Relaxed crystal structures

Ba4BiAu7F32 (P1), relaxed in r2SCAN:
{"group": "P1", "cell": {"a": 7.809, "b": 9.567, "c": 9.85, "alpha": 90.56, "beta": 94.17, "gamma": 89.71}, "sites": [["Ba", "1a", 0, 0, 0], ["Ba", "1a", 0.2891, 0.4947, 0.0163], ["Ba", "1a", 0.5317, 0.5077, 0.5184], ["Ba", "1a", 0.7179, 0.0162, 0.5355], ["Bi", "1a", 0.9714, 0.3592, 0.6906], ["Au", "1a", 0.6325, 0.7717, 0.8473], ["Au", "1a", 0.9009, 0.6593, 0.3043], ["Au", "1a", 0.6364, 0.2076, 0.1927], ["Au", "1a", 0.3574, 0.8311, 0.2408], ["Au", "1a", 0.1252, 0.2734, 0.3464], ["Au", "1a", 0.3597, 0.1499, 0.8077], ["Au", "1a", 0.1206, 0.739, 0.6493], ["F", "1a", 0.8273, 0.4826, 0.3757], ["F", "1a", 0.6936, 0.1513, 1.0131], ["F", "1a", 0.8199, 0.5504, 0.6718], ["F", "1a", 0.7432, 0.7971, 0.0266], ["F", "1a", 0.2994, 0.3559, 0.247], ["F", "1a", 0.2808, 0.2024, 0.9836], ["F", "1a", 0.2041, 0.5727, 0.7445], ["F", "1a", 0.2675, 0.7761, 0.0586], ["F", "1a", 0.9931, 0.3991, 0.899], ["F", "1a", 0.5524, 0.5893, 0.8906], ["F", "1a", 1.0495, 0.5637, 0.1863], ["F", "1a", 0.5865, 0.3938, 0.1274], ["F", "1a", 0.3909, 0.3474, 0.7753], ["F", "1a", 0.0118, 0.7998, 0.8096], ["F", "1a", 0.4419, 0.6407, 0.268], ["F", "1a", 0.0024, 0.2118, 0.1804], ["F", "1a", 0.3139, 0.9581, 0.8481], ["F", "1a", 0.2232, 0.6651, 0.4904], ["F", "1a", 0.2706, 0.0168, 0.2054], ["F", "1a", 0.2445, 0.3432, 0.5119], ["F", "1a", 0.7124, 0.9562, 0.8034], ["F", "1a", 0.7487, 0.7482, 0.4261], ["F", "1a", 0.6927, 0.0214, 0.2566], ["F", "1a", 0.7163, 0.2892, 0.6444], ["F", "1a", 0.4393, 0.8892, 0.4205], ["F", "1a", -0.0465, 0.1937, 0.4546], ["F", "1a", 0.4272, 0.0974, 0.6306], ["F", "1a", 0.0375, 0.9025, 0.5538], ["F", "1a", 0.9802, 0.8355, 0.2396], ["F", "1a", 0.5856, 0.2537, 0.3788], ["F", "1a", 0.9787, 0.1423, 0.764], ["F", "1a", 0.5276, 0.7524, 0.6635]]}

Ba4Au7ScF32 (P1), relaxed in r2SCAN:
{"group": "P1", "cell": {"a": 8.185, "b": 9.762, "c": 9.258, "alpha": 90.46, "beta": 92.94, "gamma": 86.91}, "sites": [["Ba", "1a", 0, 0, 0], ["Ba", "1a", 0.2276, 0.532, 0.0005], ["Ba", "1a", 0.5203, 0.5242, 0.4973], ["Ba", "1a", 0.797, 0.0446, 0.4993], ["Sc", "1a", 0.8206, 0.3525, 0.762], ["Au", "1a", 0.6129, 0.8067, 0.8385], ["Au", "1a", 0.8688, 0.6946, 0.2873], ["Au", "1a", 0.6591, 0.2995, 0.1582], ["Au", "1a", 0.3884, 0.877, 0.2271], ["Au", "1a", 0.166, 0.3021, 0.3416], ["Au", "1a", 0.416, 0.1628, 0.7874], ["Au", "1a", 0.1678, 0.744, 0.655], ["F", "1a", 0.802, 0.5128, 0.3267], ["F", "1a", 0.7684, 0.3207, 0.9791], ["F", "1a", 0.7118, 0.534, 0.7355], ["F", "1a", 0.7095, 0.867, 0.0216], ["F", "1a", 0.2574, 0.473, 0.2885], ["F", "1a", 0.3429, 0.2694, 0.9504], ["F", "1a", 0.2755, 0.5673, 0.7055], ["F", "1a", 0.209, 0.7847, 0.1322], ["F", "1a", 1.0341, 0.4093, 0.8204], ["F", "1a", 0.4417, 0.721, 0.9341], ["F", "1a", 0.9409, 0.6335, 0.1005], ["F", "1a", 0.5305, 0.4664, 0.1201], ["F", "1a", 0.5526, 0.3106, 0.7359], ["F", "1a", 0.0927, 0.7641, 0.8506], ["F", "1a", 0.5008, 0.7044, 0.2802], ["F", "1a", 0.065, 0.2911, 0.1481], ["F", "1a", 0.2816, 1.0181, 0.8414], ["F", "1a", 0.2408, 0.7157, 0.4627], ["F", "1a", 0.2767, 0.0475, 0.1665], ["F", "1a", 0.2771, 0.3217, 0.529], ["F", "1a", 0.7884, 0.893, 0.7499], ["F", "1a", 0.7956, 0.7515, 0.4742], ["F", "1a", 0.7901, 0.1316, 0.1948], ["F", "1a", 0.7995, 0.3203, 0.553], ["F", "1a", 0.5627, 0.9722, 0.3211], ["F", "1a", 0.0729, 0.1357, 0.3983], ["F", "1a", 0.497, 0.0582, 0.627], ["F", "1a", 0.0702, 0.9211, 0.6038], ["F", "1a", 0.9311, 0.8817, 0.2604], ["F", "1a", 0.5543, 0.2785, 0.3367], ["F", "1a", 0.8764, 0.1497, 0.7767], ["F", "1a", 0.5146, 0.7598, 0.6518]]}

Ba4Au7AlF32 (P1), relaxed in r2SCAN:
{"group": "P1", "cell": {"a": 8.071, "b": 9.697, "c": 9.211, "alpha": 89.49, "beta": 93.56, "gamma": 86.85}, "sites": [["Ba", "1a", 0, 0, 0], ["Ba", "1a", 0.2125, 0.5284, -0.0029], ["Ba", "1a", 0.5354, 0.5258, 0.5072], ["Ba", "1a", 0.7986, 0.0582, 0.5038], ["Al", "1a", 0.8169, 0.3528, 0.7724], ["Au", "1a", 0.6139, 0.8115, 0.8442], ["Au", "1a", 0.8778, 0.7044, 0.2962], ["Au", "1a", 0.6705, 0.3206, 0.1488], ["Au", "1a", 0.3926, 0.8817, 0.2331], ["Au", "1a", 0.1762, 0.3149, 0.3492], ["Au", "1a", 0.4252, 0.1699, 0.8001], ["Au", "1a", 0.1684, 0.7522, 0.6575], ["F", "1a", 0.8165, 0.5192, 0.3382], ["F", "1a", 0.7823, 0.3659, 0.9739], ["F", "1a", 0.7364, 0.5227, 0.748], ["F", "1a", 0.7, 0.8773, 0.0297], ["F", "1a", 0.2721, 0.4853, 0.2943], ["F", "1a", 0.3507, 0.2712, 0.9653], ["F", "1a", 0.2687, 0.5692, 0.7033], ["F", "1a", 0.2152, 0.7828, 0.1386], ["F", "1a", 1.023, 0.3862, 0.8124], ["F", "1a", 0.4381, 0.7223, 0.9327], ["F", "1a", 0.9368, 0.648, 0.1042], ["F", "1a", 0.534, 0.487, 0.1161], ["F", "1a", 0.5609, 0.3237, 0.755], ["F", "1a", 0.0901, 0.7651, 0.853], ["F", "1a", 0.5167, 0.7127, 0.2918], ["F", "1a", 0.0675, 0.3138, 0.1558], ["F", "1a", 0.29, 1.0216, 0.8496], ["F", "1a", 0.2438, 0.7305, 0.4653], ["F", "1a", 0.2706, 0.0509, 0.1712], ["F", "1a", 0.2976, 0.3246, 0.5356], ["F", "1a", 0.7927, 0.9023, 0.7593], ["F", "1a", 0.8154, 0.7585, 0.4872], ["F", "1a", 0.802, 0.1489, 0.1812], ["F", "1a", 0.8007, 0.3248, 0.5822], ["F", "1a", 0.5655, 0.9839, 0.3252], ["F", "1a", 0.0765, 0.1495, 0.4065], ["F", "1a", 0.5041, 0.0697, 0.6367], ["F", "1a", 0.0769, 0.9362, 0.6138], ["F", "1a", 0.9353, 0.8941, 0.2663], ["F", "1a", 0.5706, 0.2867, 0.3291], ["F", "1a", 0.8405, 0.1714, 0.8026], ["F", "1a", 0.5257, 0.7591, 0.6546]]}

Ba4YAu7F32 (P1), no spin, relaxed in r2SCAN:
{"group": "P1", "cell": {"a": 9.504, "b": 9.847, "c": 7.855, "alpha": 85.66, "beta": 89.49, "gamma": 88.63}, "sites": [["Ba", "1a", 0, 0, 0], ["Ba", "1a", 0.5136, 0.5209, 0.5367], ["Ba", "1a", 0.0043, 0.5277, 0.2593], ["Ba", "1a", 0.4855, 0.0472, 0.8049], ["Y", "1a", 0.1537, 0.3253, 0.7651], ["Au", "1a", 0.8302, 0.817, 0.6273], ["Au", "1a", 0.235, 0.8692, 0.3989], ["Au", "1a", 0.8068, 0.1814, 0.4061], ["Au", "1a", 0.6623, 0.7447, 0.1622], ["Au", "1a", 0.366, 0.3212, 0.1886], ["Au", "1a", 0.7621, 0.3611, 0.8772], ["Au", "1a", 0.2914, 0.6873, 0.8933], ["F", "1a", 0.0145, 0.8635, 0.7046], ["F", "1a", 0.9792, 0.1956, 0.7408], ["F", "1a", 0.8511, 1.0085, 0.3141], ["F", "1a", 0.1771, 0.0353, 0.271], ["F", "1a", 0.5385, 0.3275, 0.3099], ["F", "1a", 0.4745, 0.71, 0.2449], ["F", "1a", 0.3196, 0.5024, 0.8226], ["F", "1a", 0.7348, 0.5397, 0.7616], ["F", "1a", 0.1309, 0.7729, 0.2377], ["F", "1a", 0.9586, 0.259, 0.2686], ["F", "1a", 0.7544, 0.9264, 0.8022], ["F", "1a", 0.2267, 0.1259, 0.865], ["F", "1a", 0.573, 0.3213, 0.8137], ["F", "1a", 0.4819, 0.7312, 0.8287], ["F", "1a", 0.2995, 0.4867, 0.2847], ["F", "1a", 0.7132, 0.558, 0.2395], ["F", "1a", 0.0775, 0.4522, 0.5582], ["F", "1a", 0.908, 0.7084, 0.4556], ["F", "1a", 0.3376, 0.9683, 0.5565], ["F", "1a", 0.6538, 0.104, 0.5401], ["F", "1a", 0.6071, 0.9288, 0.0917], ["F", "1a", 0.4373, 0.1582, 0.0985], ["F", "1a", 0.9525, 0.4085, 0.9373], ["F", "1a", 0.1013, 0.6387, 0.9535], ["F", "1a", 0.188, 0.3303, 0.0649], ["F", "1a", 0.8558, 0.7662, 0.0851], ["F", "1a", 0.2679, 0.8716, 0.953], ["F", "1a", 0.7754, 0.1825, 0.9969], ["F", "1a", 0.6463, 0.7727, 0.5462], ["F", "1a", 0.3446, 0.3031, 0.6194], ["F", "1a", 0.7689, 0.3571, 0.4962], ["F", "1a", 0.2896, 0.7002, 0.5274]]}

Ba4Au7SbF32 (P1), relaxed in r2SCAN:
{"group": "P1", "cell": {"a": 8.343, "b": 9.345, "c": 9.48, "alpha": 89.89, "beta": 89.94, "gamma": 88.98}, "sites": [["Ba", "1a", 0, 0, 0], ["Ba", "1a", 0.2158, 0.5006, -0.0012], ["Ba", "1a", 0.5039, 0.491, 0.5002], ["Ba", "1a", 0.7898, 0.0016, 0.5003], ["Sb", "1a", 0.9255, 0.3736, 0.6644], ["Au", "1a", 0.6262, 0.7788, 0.8523], ["Au", "1a", 0.8532, 0.6586, 0.2771], ["Au", "1a", 0.6227, 0.2169, 0.1435], ["Au", "1a", 0.3852, 0.8505, 0.2186], ["Au", "1a", 0.157, 0.273, 0.3308], ["Au", "1a", 0.3766, 0.1356, 0.7803], ["Au", "1a", 0.1639, 0.7321, 0.6637], ["F", "1a", 0.7681, 0.4705, 0.303], ["F", "1a", 0.7213, 0.1627, 0.9672], ["F", "1a", 0.7319, 0.4876, 0.705], ["F", "1a", 0.7145, 0.8387, 0.0308], ["F", "1a", 0.2436, 0.4585, 0.2841], ["F", "1a", 0.2032, 0.2232, 0.8861], ["F", "1a", 0.2537, 0.5448, 0.7102], ["F", "1a", 0.2106, 0.7645, 0.1179], ["F", "1a", 0.9593, 0.4114, 0.8678], ["F", "1a", 0.4613, 0.6712, 0.9439], ["F", "1a", 0.9342, 0.6071, 0.0944], ["F", "1a", 0.4528, 0.3203, 0.0491], ["F", "1a", 0.4585, 0.3197, 0.7294], ["F", "1a", 0.0748, 0.7415, 0.8529], ["F", "1a", 0.4806, 0.6666, 0.2676], ["F", "1a", 0.067, 0.2639, 0.1425], ["F", "1a", 0.2943, 0.9541, 0.8433], ["F", "1a", 0.2547, 0.7099, 0.4785], ["F", "1a", 0.2922, 0.032, 0.1601], ["F", "1a", 0.2526, 0.29, 0.5148], ["F", "1a", 0.798, 0.8844, 0.7658], ["F", "1a", 0.7734, 0.7052, 0.4643], ["F", "1a", 0.7981, 0.1152, 0.233], ["F", "1a", 0.7591, 0.2851, 0.5312], ["F", "1a", 0.5535, 0.9407, 0.3229], ["F", "1a", 0.0688, 0.0929, 0.3848], ["F", "1a", 0.5404, 0.0441, 0.668], ["F", "1a", 0.0738, 0.9159, 0.615], ["F", "1a", 0.9331, 0.8515, 0.2606], ["F", "1a", 0.5217, 0.2634, 0.3219], ["F", "1a", 0.9162, 0.1734, 0.7302], ["F", "1a", 0.5353, 0.7292, 0.6715]]}

Ba4LaAu7F32 (P1), relaxed in r2SCAN:
{"group": "P1", "cell": {"a": 7.916, "b": 9.514, "c": 9.879, "alpha": 90.8, "beta": 92.65, "gamma": 89.18}, "sites": [["Ba", "1a", 0, 0, 0], ["Ba", "1a", 0.2709, 0.5177, 0.0076], ["Ba", "1a", 0.5142, 0.5218, 0.4929], ["Ba", "1a", 0.697, 0.0336, 0.5138], ["La", "1a", 0.7585, 0.3742, 0.8257], ["Au", "1a", 0.6348, 0.7837, 0.8349], ["Au", "1a", 0.8872, 0.687, 0.2955], ["Au", "1a", 0.6206, 0.2193, 0.1649], ["Au", "1a", 0.351, 0.8482, 0.2307], ["Au", "1a", 0.1118, 0.2843, 0.3379], ["Au", "1a", 0.3332, 0.1623, 0.7948], ["Au", "1a", 0.1072, 0.7254, 0.6555], ["F", "1a", 0.8053, 0.5045, 0.342], ["F", "1a", 0.6794, 0.1592, 0.9842], ["F", "1a", 0.763, 0.553, 0.6746], ["F", "1a", 0.7435, 0.8103, 0.0123], ["F", "1a", 0.2812, 0.3731, 0.2345], ["F", "1a", 0.2631, 0.2157, 0.974], ["F", "1a", 0.2501, 0.5805, 0.7367], ["F", "1a", 0.2802, 0.8029, 0.0437], ["F", "1a", 0.9711, 0.4808, 0.9378], ["F", "1a", 0.5632, 0.5992, 0.8906], ["F", "1a", 1.0687, 0.6067, 0.1966], ["F", "1a", 0.5886, 0.4025, 0.082], ["F", "1a", 0.4318, 0.3496, 0.7938], ["F", "1a", 0.0161, 0.7702, 0.8301], ["F", "1a", 0.4299, 0.6542, 0.25], ["F", "1a", -0.0141, 0.224, 0.1738], ["F", "1a", 0.2387, 0.9796, 0.8108], ["F", "1a", 0.1997, 0.6732, 0.4841], ["F", "1a", 0.269, 0.0368, 0.1992], ["F", "1a", 0.2347, 0.3503, 0.4988], ["F", "1a", 0.7119, 0.9664, 0.7851], ["F", "1a", 0.7057, 0.7646, 0.3985], ["F", "1a", 0.6612, 0.0336, 0.2345], ["F", "1a", 0.6701, 0.2863, 0.6162], ["F", "1a", 0.4146, 0.8997, 0.4139], ["F", "1a", -0.052, 0.1931, 0.4428], ["F", "1a", 0.4008, 0.1043, 0.6187], ["F", "1a", -0.0321, 0.8715, 0.573], ["F", "1a", 0.9673, 0.8709, 0.2491], ["F", "1a", 0.5726, 0.2731, 0.3479], ["F", "1a", 0.9466, 0.1912, 0.8175], ["F", "1a", 0.5236, 0.7682, 0.6571]]}

Ba4LuAu7F32 (P1), relaxed in r2SCAN:
{"group": "P1", "cell": {"a": 7.832, "b": 9.485, "c": 9.861, "alpha": 91.34, "beta": 94.58, "gamma": 89.62}, "sites": [["Ba", "1a", 0, 0, 0], ["Ba", "1a", 0.2769, 0.507, 0.0048], ["Ba", "1a", 0.5407, 0.5094, 0.4752], ["Ba", "1a", 0.7368, 0.0246, 0.5286], ["Lu", "1a", 0.7724, 0.3559, 0.7986], ["Au", "1a", 0.6669, 0.7435, 0.8398], ["Au", "1a", 0.9129, 0.6812, 0.2953], ["Au", "1a", 0.6469, 0.2229, 0.1628], ["Au", "1a", 0.3775, 0.8511, 0.222], ["Au", "1a", 0.1412, 0.2762, 0.3479], ["Au", "1a", 0.3513, 0.1446, 0.7986], ["Au", "1a", 0.1364, 0.7017, 0.6597], ["F", "1a", 0.8377, 0.4958, 0.3419], ["F", "1a", 0.719, 0.2028, 0.9779], ["F", "1a", 0.802, 0.5276, 0.6729], ["F", "1a", 0.7836, 0.7707, 0.0182], ["F", "1a", 0.3015, 0.3843, 0.2543], ["F", "1a", 0.2552, 0.2134, 0.963], ["F", "1a", 0.2753, 0.5501, 0.737], ["F", "1a", 0.2988, 0.7997, 0.0357], ["F", "1a", 0.9789, 0.4297, 0.9232], ["F", "1a", 0.6095, 0.5515, 0.886], ["F", "1a", 1.0827, 0.6046, 0.1844], ["F", "1a", 0.5825, 0.4149, 0.1245], ["F", "1a", 0.4792, 0.3214, 0.8063], ["F", "1a", 0.0471, 0.7385, 0.8353], ["F", "1a", 0.4551, 0.6576, 0.2433], ["F", "1a", 0.013, 0.2254, 0.1772], ["F", "1a", 0.2251, 0.974, 0.8055], ["F", "1a", 0.2276, 0.6585, 0.4867], ["F", "1a", 0.2935, 0.0389, 0.1872], ["F", "1a", 0.2698, 0.3309, 0.5151], ["F", "1a", 0.7268, 0.9346, 0.8019], ["F", "1a", 0.7389, 0.7558, 0.406], ["F", "1a", 0.7144, 0.0303, 0.1963], ["F", "1a", 0.6737, 0.2841, 0.6021], ["F", "1a", 0.4497, 0.9064, 0.4057], ["F", "1a", -0.016, 0.1692, 0.4437], ["F", "1a", 0.4416, 0.0704, 0.6374], ["F", "1a", 0.0013, 0.8548, 0.5829], ["F", "1a", 0.9928, 0.8661, 0.2515], ["F", "1a", 0.5865, 0.2376, 0.3472], ["F", "1a", 0.9134, 0.1669, 0.777], ["F", "1a", 0.5463, 0.7313, 0.661]]}

Ba4Au7GaF32 (P1), relaxed in r2SCAN:
{"group": "P1", "cell": {"a": 7.359, "b": 9.487, "c": 10.221, "alpha": 89.04, "beta": 95.93, "gamma": 91.1}, "sites": [["Ba", "1a", 0, 0, 0], ["Ba", "1a", 0.2272, 0.4927, 0.0176], ["Ba", "1a", 0.5378, 0.5019, 0.4897], ["Ba", "1a", 0.7908, 0.0109, 0.5279], ["Ga", "1a", 0.8535, 0.3459, 0.7497], ["Au", "1a", 0.6134, 0.7629, 0.8233], ["Au", "1a", 0.8912, 0.6653, 0.282], ["Au", "1a", 0.6349, 0.2118, 0.1777], ["Au", "1a", 0.3883, 0.8475, 0.2286], ["Au", "1a", 0.1604, 0.2613, 0.3464], ["Au", "1a", 0.4101, 0.1465, 0.795], ["Au", "1a", 0.1044, 0.6502, 0.6718], ["F", "1a", 0.8069, 0.4804, 0.3317], ["F", "1a", 0.6966, 0.155, 1.0068], ["F", "1a", 0.7651, 0.5227, 0.7051], ["F", "1a", 0.6953, 0.8017, 0.0051], ["F", "1a", 0.2523, 0.4406, 0.2858], ["F", "1a", 0.3025, 0.2308, 0.9399], ["F", "1a", 0.1129, 0.4483, 0.7277], ["F", "1a", 0.278, 0.7875, 0.0577], ["F", "1a", 0.9155, 0.3808, 0.9219], ["F", "1a", 0.4457, 0.6134, 0.8624], ["F", "1a", 0.9599, 0.5971, 0.1197], ["F", "1a", 0.5455, 0.3915, 0.1116], ["F", "1a", 0.5697, 0.3096, 0.7634], ["F", "1a", 0.0438, 0.6964, 0.846], ["F", "1a", 0.4736, 0.6581, 0.2647], ["F", "1a", 0.0434, 0.2339, 0.169], ["F", "1a", 0.2645, 0.9835, 0.8305], ["F", "1a", 0.1809, 0.6017, 0.5032], ["F", "1a", 0.3021, 0.0344, 0.1825], ["F", "1a", 0.2812, 0.2962, 0.5196], ["F", "1a", 0.784, 0.9099, 0.7807], ["F", "1a", 0.8067, 0.7316, 0.4439], ["F", "1a", 0.7307, 0.0347, 0.2461], ["F", "1a", 0.803, 0.3002, 0.5734], ["F", "1a", 0.4844, 0.9053, 0.4016], ["F", "1a", 0.0742, 0.0833, 0.409], ["F", "1a", 0.5005, 0.058, 0.6483], ["F", "1a", 0.088, 0.8439, 0.6169], ["F", "1a", 0.9876, 0.8477, 0.2346], ["F", "1a", 0.5693, 0.2522, 0.3517], ["F", "1a", 0.9331, 0.1626, 0.7734], ["F", "1a", 0.5341, 0.7383, 0.6384]]}

Ba4Au7(BF4)F28 (P1), relaxed in r2SCAN:
{"group": "P1", "cell": {"a": 8.307, "b": 9.346, "c": 9.324, "alpha": 91.72, "beta": 89.86, "gamma": 90.47}, "sites": [["Ba", "1a", 0, 0, 0], ["Ba", "1a", 0.2084, 0.4989, -0.0496], ["Ba", "1a", 0.4808, 0.5175, 0.4716], ["Ba", "1a", 0.7908, 0.0149, 0.4775], ["B", "1a", 0.8956, 0.4188, 0.6233], ["Au", "1a", 0.6299, 0.7941, 0.8333], ["Au", "1a", 0.8484, 0.6578, 0.2552], ["Au", "1a", 0.6161, 0.2236, 0.1261], ["Au", "1a", 0.3862, 0.858, 0.1879], ["Au", "1a", 0.1486, 0.2871, 0.3023], ["Au", "1a", 0.372, 0.158, 0.7572], ["Au", "1a", 0.1577, 0.7642, 0.6369], ["F", "1a", 0.7457, 0.4748, 0.2781], ["F", "1a", 0.7109, 0.1686, 0.944], ["F", "1a", 0.7364, 0.469, 0.6357], ["F", "1a", 0.7175, 0.8402, 0.0211], ["F", "1a", 0.2326, 0.4752, 0.2592], ["F", "1a", 0.1801, 0.2087, 0.8649], ["F", "1a", 0.2557, 0.5831, 0.6755], ["F", "1a", 0.2155, 0.7692, 0.0757], ["F", "1a", 0.9698, 0.4317, 0.7578], ["F", "1a", 0.4757, 0.663, 0.9118], ["F", "1a", 0.9374, 0.594, 0.0734], ["F", "1a", 0.4427, 0.3254, 0.0387], ["F", "1a", 0.4139, 0.3583, 0.7253], ["F", "1a", 0.0588, 0.7605, 0.8261], ["F", "1a", 0.4764, 0.6753, 0.2342], ["F", "1a", 0.0521, 0.2782, 0.1122], ["F", "1a", 0.3292, 0.9625, 0.8071], ["F", "1a", 0.2598, 0.7548, 0.4514], ["F", "1a", 0.2994, 0.0392, 0.131], ["F", "1a", 0.251, 0.3014, 0.4866], ["F", "1a", 0.7904, 0.9235, 0.7576], ["F", "1a", 0.7559, 0.7221, 0.4362], ["F", "1a", 0.7925, 0.1229, 0.2111], ["F", "1a", 0.9785, 0.4964, 0.5221], ["F", "1a", 0.5493, 0.9507, 0.3042], ["F", "1a", 0.0673, 0.0989, 0.3423], ["F", "1a", 0.5556, 0.1068, 0.6414], ["F", "1a", 0.0657, 0.9487, 0.602], ["F", "1a", 0.9432, 0.8481, 0.2431], ["F", "1a", 0.5269, 0.269, 0.3143], ["F", "1a", 0.8893, 0.2726, 0.5788], ["F", "1a", 0.5441, 0.7567, 0.6439]]}
